Relaxed structures: BaPtInSn2

In BaPtInSn2, every In atom was replaced by Al, Ga, Cd or Tl. Each began in the structure of BaPtInSn2, and the atoms and the lattice relaxed within its symmetry.

BaPtInSn2 (Imm2), relaxed in vdW-DF3-opt1 (Quantum ESPRESSO):
{"group": "Imm2", "cell": {"a": 4.786, "b": 4.93, "c": 11.271}, "sites": [["Ba", "2a", 0, 0, 0.9978], ["In", "2b", 0, 0.5, 0.7433], ["Pt", "2a", 0, 0, 0.6443], ["Sn", "2a", 0, 0, 0.4119], ["Sn", "2b", 0, 0.5, 0.2489]]}

BaPtInSn2 (Imm2), relaxed in optB88-vdW (CP2K):
{"group": "Imm2", "cell": {"a": 4.917, "b": 5.063, "c": 11.522}, "sites": [["Ba", "2a", 0, 0, 0.9979], ["In", "2b", 0, 0.5, 0.7416], ["Pt", "2a", 0, 0, 0.6452], ["Sn", "2a", 0, 0, 0.4132], ["Sn", "2b", 0, 0.5, 0.2482]]}

BaPtAlSn2 (Imm2), relaxed in PBEsol (our DFT code):
{"group": "Imm2", "cell": {"a": 4.58, "b": 4.796, "c": 11.252}, "sites": [["Al", "2b", 0, 0.5, 0.7576], ["Ba", "2a", 0, 0, 0.0046], ["Pt", "2a", 0, 0, 0.3508], ["Sn", "2a", 0, 0, 0.5872], ["Sn", "2b", 0, 0.5, 0.2536]]}

BaPtAlSn2 (Imm2), relaxed in HSE06 (our DFT code):
{"group": "Imm2", "cell": {"a": 4.597, "b": 4.82, "c": 11.357}, "sites": [["Al", "2b", 0, 0.5, 0.7586], ["Ba", "2a", 0, 0, 0.0048], ["Pt", "2a", 0, 0, 0.3502], ["Sn", "2a", 0, 0, 0.5869], ["Sn", "2b", 0, 0.5, 0.2532]]}

BaPtAlSn2 (Imm2), relaxed in optB88-vdW (CP2K):
{"group": "Imm2", "cell": {"a": 4.67, "b": 4.977, "c": 11.515}, "sites": [["Al", "2b", 0, 0.5, 0.7604], ["Ba", "2a", 0, 0, 0.0043], ["Pt", "2a", 0, 0, 0.3485], ["Sn", "2a", 0, 0, 0.5866], ["Sn", "2b", 0, 0.5, 0.254]]}

BaPtGaSn2 (Imm2), relaxed in PBEsol (our DFT code):
{"group": "Imm2", "cell": {"a": 4.655, "b": 4.823, "c": 11.055}, "sites": [["Ba", "2a", 0, 0, 0.0028], ["Ga", "2b", 0, 0.5, 0.758], ["Pt", "2a", 0, 0, 0.3509], ["Sn", "2a", 0, 0, 0.5894], ["Sn", "2b", 0, 0.5, 0.2527]]}

BaPtGaSn2 (Imm2), relaxed in HSE06 (our DFT code):
{"group": "Imm2", "cell": {"a": 4.681, "b": 4.852, "c": 11.173}, "sites": [["Ba", "2a", 0, 0, 0.0033], ["Ga", "2b", 0, 0.5, 0.7597], ["Pt", "2a", 0, 0, 0.3504], ["Sn", "2a", 0, 0, 0.5883], ["Sn", "2b", 0, 0.5, 0.2521]]}

BaPtGaSn2 (Imm2), relaxed in optB88-vdW (CP2K):
{"group": "Imm2", "cell": {"a": 4.8, "b": 4.99, "c": 11.308}, "sites": [["Ba", "2a", 0, 0, 0.0013], ["Ga", "2b", 0, 0.5, 0.7626], ["Pt", "2a", 0, 0, 0.3497], ["Sn", "2a", 0, 0, 0.5888], ["Sn", "2b", 0, 0.5, 0.2514]]}

BaPtCdSn2 (Imm2), relaxed in PBEsol (our DFT code):
{"group": "Imm2", "cell": {"a": 4.715, "b": 4.823, "c": 11.453}, "sites": [["Ba", "2a", 0, 0, 0.0019], ["Cd", "2b", 0, 0.5, 0.7512], ["Pt", "2a", 0, 0, 0.6381], ["Sn", "2a", 0, 0, 0.4103], ["Sn", "2b", 0, 0.5, 0.2446]]}

BaPtCdSn2 (Imm2), relaxed in HSE06 (our DFT code):
{"group": "Imm2", "cell": {"a": 4.764, "b": 4.856, "c": 11.58}, "sites": [["Ba", "2a", 0, 0, 0.002], ["Cd", "2b", 0, 0.5, 0.7513], ["Pt", "2a", 0, 0, 0.6384], ["Sn", "2a", 0, 0, 0.4112], ["Sn", "2b", 0, 0.5, 0.2432]]}

BaPtCdSn2 (Imm2), relaxed in optB88-vdW (CP2K):
{"group": "Imm2", "cell": {"a": 4.864, "b": 4.995, "c": 11.729}, "sites": [["Ba", "2a", 0, 0, 0.0024], ["Cd", "2b", 0, 0.5, 0.747], ["Pt", "2a", 0, 0, 0.6398], ["Sn", "2a", 0, 0, 0.4122], ["Sn", "2b", 0, 0.5, 0.2448]]}

BaPtTlSn2 (Imm2), relaxed in PBEsol (our DFT code):
{"group": "Imm2", "cell": {"a": 4.809, "b": 5.019, "c": 11.185}, "sites": [["Ba", "2a", 0, 0, 0.9986], ["Pt", "2a", 0, 0, 0.6433], ["Sn", "2a", 0, 0, 0.4118], ["Sn", "2b", 0, 0.5, 0.2488], ["Tl", "2b", 0, 0.5, 0.7438]]}

BaPtTlSn2 (Imm2), relaxed in vdW-DF3-opt1 (Quantum ESPRESSO):
{"group": "Imm2", "cell": {"a": 4.836, "b": 5.045, "c": 11.204}, "sites": [["Ba", "2a", 0, 0, 0.9994], ["Pt", "2a", 0, 0, 0.6429], ["Sn", "2a", 0, 0, 0.4111], ["Sn", "2b", 0, 0.5, 0.2489], ["Tl", "2b", 0, 0.5, 0.7439]]}

BaPtTlSn2 (Imm2), relaxed in HSE06 (our DFT code):
{"group": "Imm2", "cell": {"a": 4.836, "b": 5.046, "c": 11.323}, "sites": [["Ba", "2a", 0, 0, 0.9978], ["Pt", "2a", 0, 0, 0.6433], ["Sn", "2a", 0, 0, 0.4131], ["Sn", "2b", 0, 0.5, 0.2489], ["Tl", "2b", 0, 0.5, 0.7432]]}

BaPtTlSn2 (Imm2), relaxed in optB88-vdW (CP2K):
{"group": "Imm2", "cell": {"a": 4.962, "b": 5.184, "c": 11.479}, "sites": [["Ba", "2a", 0, 0, 0.9995], ["Pt", "2a", 0, 0, 0.6434], ["Sn", "2a", 0, 0, 0.4129], ["Sn", "2b", 0, 0.5, 0.2479], ["Tl", "2b", 0, 0.5, 0.7425]]}

BaPtAlSn2 (Imm2), held on the lattice of BaPtInSn2, relaxed in r2SCAN (our DFT code):
{"group": "Imm2", "cell": {"a": 4.808, "b": 4.954, "c": 11.375}, "sites": [["Al", "2b", 0, 0.5, 0.7371], ["Ba", "2a", 0, 0, 0.9967], ["Pt", "2a", 0, 0, 0.651], ["Sn", "2a", 0, 0, 0.4114], ["Sn", "2b", 0, 0.5, 0.25]]}

BaPtAlSn2 (Imm2), held on the lattice of BaPtInSn2, relaxed in PBEsol (our DFT code):
{"group": "Imm2", "cell": {"a": 4.763, "b": 4.912, "c": 11.261}, "sites": [["Al", "2b", 0, 0.5, 0.7363], ["Ba", "2a", 0, 0, 0.9967], ["Pt", "2a", 0, 0, 0.6504], ["Sn", "2a", 0, 0, 0.4118], ["Sn", "2b", 0, 0.5, 0.251]]}

BaPtAlSn2 (Imm2), held on the lattice of BaPtInSn2, relaxed in HSE06 (our DFT code):
{"group": "Imm2", "cell": {"a": 4.794, "b": 4.935, "c": 11.394}, "sites": [["Al", "2b", 0, 0.5, 0.7367], ["Ba", "2a", 0, 0, 0.9956], ["Pt", "2a", 0, 0, 0.6511], ["Sn", "2a", 0, 0, 0.4128], ["Sn", "2b", 0, 0.5, 0.25]]}

BaPtAlSn2 (Imm2), held on the lattice of BaPtInSn2, relaxed in optB88-vdW (CP2K):
{"group": "Imm2", "cell": {"a": 4.917, "b": 5.063, "c": 11.522}, "sites": [["Al", "2b", 0, 0.5, 0.7333], ["Ba", "2a", 0, 0, 0.9971], ["Pt", "2a", 0, 0, 0.6524], ["Sn", "2a", 0, 0, 0.4123], ["Sn", "2b", 0, 0.5, 0.2512]]}
